Relaxed structures: Pnma LaInO3(001) on P-4m2 InGaAs2(100) [zincblende (110)]

1 cell of LaInO3(001) on 2 of InGaAs2(100), with [100] along [001]; the film is strained by +0.4% and −0.2% in the plane and −0.1% along its normal. The learned potential PET-MAD placed the film on the substrate, for up to three pairs of terminations. DFT then relaxed up to 6 Å on each side of the interface, with the rest of the substrate held and the rest of the film rigid, and the same atoms of each slab alone.

The interface (24 As, 12 Ga, 26 In, 14 La and 42 O atoms), relaxed in r2SCAN+rVV10:
118
Lattice="0 5.929 0 -8.2574 0 0 0 0 57.6" pbc="T T F"
As -6.199 4.101 7.126
As -2.07 4.101 7.126
In -4.135 5.509 7.764
In -0.006 5.509 7.764
Ga -6.192 2.978 9.326
Ga -2.063 2.978 9.326
As -4.128 1.605 9.373
As 0 1.605 9.373
As -6.192 4.307 11.442
As -2.064 4.307 11.442
In -8.256 5.923 11.465
In -4.128 5.923 11.465
As -4.129 1.602 13.514
As 0 1.602 13.514
Ga -6.193 2.965 13.514
Ga -2.064 2.965 13.514
In -4.129 0 15.578
In 0 0 15.578
As -6.193 4.327 15.578
As -2.064 4.327 15.578
As -4.129 1.602 17.643
As 0 1.602 17.643
Ga -6.193 2.965 17.643
Ga -2.064 2.965 17.643
In -4.129 0 19.707
In 0 0 19.707
As -6.193 4.327 19.707
As -2.064 4.327 19.707
As -4.129 1.602 21.771
As 0 1.602 21.771
Ga -6.193 2.965 21.771
Ga -2.064 2.965 21.771
In -4.129 0 23.835
In 0 0 23.835
As -6.193 4.327 23.835
As -2.064 4.327 23.835
Ga -6.235 2.903 25.832
As -4.104 1.645 25.877
Ga -2.023 2.991 25.92
As -0.026 1.536 25.965
As -6.199 4.371 27.772
In -4.131 5.89 27.847
As -2.078 4.315 28.037
In -0.005 5.914 28.13
Ga -5.964 3.08 29.78
Ga -2.184 2.717 29.944
As -4.206 1.309 30.059
As -8.123 1.762 30.074
O -5.377 4.163 31.195
O -2.399 3.192 31.787
O -0.132 4.784 31.757
La -6.56 5.88 32.353
In -4.465 2.767 32.513
La -2.266 5.519 32.485
In -0.229 2.835 32.55
O -6.48 2.354 33.204
O -3.865 1.05 33.628
O -0.853 1.056 33.662
O -3.878 4.064 34.093
O -0.762 3.885 34.357
O -6.503 5.429 34.681
La -2.401 2.466 35.261
In -4.437 5.744 35.323
In -0.32 5.732 35.358
La -6.545 3.075 35.477
O -2.381 0.065 36.011
O -8.053 1.555 36.507
O -4.929 1.597 36.459
O -8.063 4.551 37.092
O -4.929 4.561 37.096
O -2.373 3.026 37.56
La -6.49 0.129 38.121
In -4.433 2.767 38.211
In -0.304 2.765 38.211
La -2.376 5.404 38.305
O -6.492 2.507 38.862
O -3.941 0.972 39.327
O -0.803 0.983 39.334
O -0.8 3.946 39.949
O -3.938 3.938 39.952
O -6.493 5.474 40.418
La -2.374 2.438 40.977
In -4.434 5.731 41.07
In -0.305 5.729 41.071
La -6.49 3.093 41.159
O -2.374 0.059 41.721
O -8.066 1.587 42.188
O -4.925 1.598 42.183
O -8.063 4.551 42.808
O -4.929 4.561 42.812
O -2.373 3.026 43.277
La -6.49 0.129 43.837
In -4.433 2.767 43.927
In -0.304 2.765 43.927
La -2.376 5.404 44.021
O -6.492 2.507 44.578
O -3.941 0.972 45.043
O -0.803 0.983 45.05
O -3.9 3.964 45.647
O -0.837 3.965 45.648
O -6.499 5.452 46.148
La -2.367 2.433 46.673
In -4.444 5.71 46.795
In -0.296 5.712 46.792
La -6.5 3.097 46.918
O -2.37 0.089 47.44
O -8.2 1.661 47.731
O -4.799 1.662 47.725
O -8.105 4.537 48.574
O -4.9 4.534 48.569
O -2.372 3.135 49.31
In -4.445 2.662 49.579
In -0.294 2.663 49.583
La -6.498 0.135 49.732
La -2.364 5.634 49.712
O -6.498 2.549 50.021
O -4.248 0.774 50.486
O -0.487 0.777 50.493

The strained slab of Pnma LaInO3(001) alone (14 In, 14 La and 42 O atoms), relaxed in r2SCAN+rVV10:
70
Lattice="0 5.929 0 -8.2574 0 0 0 0 32" pbc="T T F"
O -4.619 4.772 6.585
O -0.121 4.771 6.584
O -2.37 2.994 6.999
La -6.499 5.837 7.344
La -2.37 5.423 7.359
In -4.418 2.881 7.489
In -0.323 2.88 7.488
O -6.499 2.389 7.739
O -3.968 1.007 8.495
O -0.771 1.006 8.497
O -4.067 3.866 9.336
O -0.673 3.866 9.335
O -6.499 5.447 9.63
La -2.37 2.441 10.176
In -4.432 5.746 10.27
In -0.308 5.745 10.273
La -6.5 3.085 10.389
O -2.37 0.073 10.898
O -8.042 1.572 11.411
O -4.953 1.575 11.408
O -8.064 4.553 12.02
O -4.93 4.562 12.024
O -2.374 3.027 12.489
La -6.491 0.131 13.049
In -4.434 2.769 13.139
In -0.305 2.767 13.139
La -2.377 5.406 13.233
O -6.493 2.509 13.79
O -3.942 0.973 14.255
O -0.804 0.984 14.262
O -3.939 3.939 14.881
O -0.801 3.947 14.878
O -6.494 5.475 15.347
La -2.375 2.44 15.905
In -4.435 5.732 15.999
In -0.306 5.731 15.999
La -6.491 3.095 16.087
O -2.375 0.06 16.649
O -8.067 1.589 17.117
O -4.926 1.599 17.112
O -8.064 4.553 17.737
O -4.93 4.562 17.741
O -2.374 3.027 18.205
La -6.491 0.131 18.765
In -4.434 2.769 18.855
In -0.305 2.767 18.856
La -2.377 5.406 18.95
O -6.493 2.509 19.507
O -3.942 0.973 19.972
O -0.804 0.984 19.978
O -3.901 3.966 20.576
O -0.838 3.966 20.576
O -6.5 5.454 21.076
La -2.368 2.435 21.602
In -4.445 5.712 21.723
In -0.297 5.713 21.721
La -6.501 3.099 21.846
O -2.371 0.091 22.369
O -8.201 1.663 22.659
O -4.8 1.663 22.654
O -8.106 4.539 23.502
O -4.901 4.535 23.497
O -2.373 3.137 24.239
In -4.446 2.663 24.508
In -0.295 2.665 24.512
La -2.365 5.635 24.64
La -6.499 0.136 24.66
O -6.499 2.551 24.949
O -4.249 0.775 25.414
O -0.488 0.779 25.422

The interface (24 As, 12 Ga, 26 In, 14 La and 42 O atoms), relaxed in r2SCAN+rVV10:
118
Lattice="0 5.929 0 -8.2574 0 0 0 0 57.6" pbc="T T F"
As -4.133 1.472 7.03
As -0.004 1.472 7.03
Ga -6.197 2.571 7.799
Ga -2.068 2.571 7.799
In -8.256 0.029 9.265
In -4.128 0.029 9.265
As -6.194 4.346 9.459
As -2.065 4.346 9.459
As -8.255 1.565 11.435
As -4.127 1.565 11.435
Ga -6.191 2.944 11.501
Ga -2.063 2.944 11.501
In -4.129 0 13.537
In 0 0 13.537
As -6.193 4.327 13.537
As -2.064 4.327 13.537
As -4.129 1.602 15.601
As 0 1.602 15.601
Ga -6.193 2.965 15.601
Ga -2.064 2.965 15.601
In -4.129 0 17.665
In 0 0 17.665
As -6.193 4.327 17.665
As -2.064 4.327 17.665
As -4.129 1.602 19.73
As 0 1.602 19.73
Ga -6.193 2.965 19.73
Ga -2.064 2.965 19.73
In -4.129 0 21.794
In 0 0 21.794
As -6.193 4.327 21.794
As -2.064 4.327 21.794
As -4.129 1.602 23.858
As 0 1.602 23.858
Ga -6.193 2.965 23.858
Ga -2.064 2.965 23.858
As -2.098 4.308 25.931
As -6.159 4.36 25.89
In -0.024 5.877 25.884
In -4.103 0.057 25.972
As -0.009 1.625 27.877
Ga -6.222 2.956 27.902
Ga -2.042 2.987 28.034
As -4.133 1.633 28.1
In -8.1 0.081 29.917
In -4.197 5.631 29.883
As -6.268 4.086 30.038
As -1.932 4.363 30.07
O -7.1 1.134 31.471
O -2.045 1.494 31.743
O -4.372 0.031 32.046
La -4.204 2.457 32.242
La -0.259 2.708 32.499
In -6.409 5.494 32.692
In -2.249 5.571 32.688
O -0.218 5.07 33.203
O -5.873 3.588 33.578
O -2.813 3.683 33.644
O -6.068 0.567 34.495
O -2.642 0.572 34.538
O -0.22 2.227 34.782
In -6.386 2.471 35.409
In -2.296 2.473 35.438
La -4.347 5.123 35.395
La -0.216 5.771 35.58
O -4.344 2.742 36.085
O -6.886 4.239 36.567
O -1.778 4.229 36.587
O -6.895 1.31 37.197
O -1.772 1.3 37.193
O -4.339 5.704 37.661
La -0.198 2.808 38.221
In -6.399 5.446 38.312
In -2.27 5.444 38.312
La -4.342 2.154 38.406
O -0.201 5.186 38.963
O -5.907 3.65 39.428
O -2.769 3.661 39.435
O -5.904 0.687 40.053
O -2.766 0.695 40.05
O -0.201 2.223 40.519
La -4.34 5.117 41.078
In -6.399 2.48 41.171
In -2.271 2.478 41.172
La -0.199 5.772 41.26
O -4.34 2.737 41.822
O -6.891 4.276 42.284
O -1.774 4.266 42.289
O -6.895 1.31 42.913
O -1.772 1.3 42.909
O -4.339 5.704 43.378
La -0.198 2.808 43.938
In -6.399 5.446 44.028
In -2.27 5.444 44.028
La -4.342 2.154 44.122
O -0.201 5.186 44.679
O -5.907 3.65 45.144
O -2.769 3.661 45.151
O -5.866 0.714 45.748
O -2.803 0.714 45.749
O -0.208 2.201 46.248
La -4.333 5.112 46.774
In -6.41 2.46 46.896
In -2.262 2.461 46.893
La -0.208 5.776 47.019
O -4.336 2.768 47.541
O -6.765 4.34 47.826
O -1.908 4.34 47.832
O -6.866 1.283 48.67
O -1.814 1.287 48.675
O -4.338 5.814 49.411
In -6.411 5.34 49.68
In -2.26 5.341 49.684
La -4.33 2.383 49.813
La -0.206 2.813 49.833
O -0.207 5.228 50.122
O -6.214 3.452 50.587
O -2.453 3.456 50.594
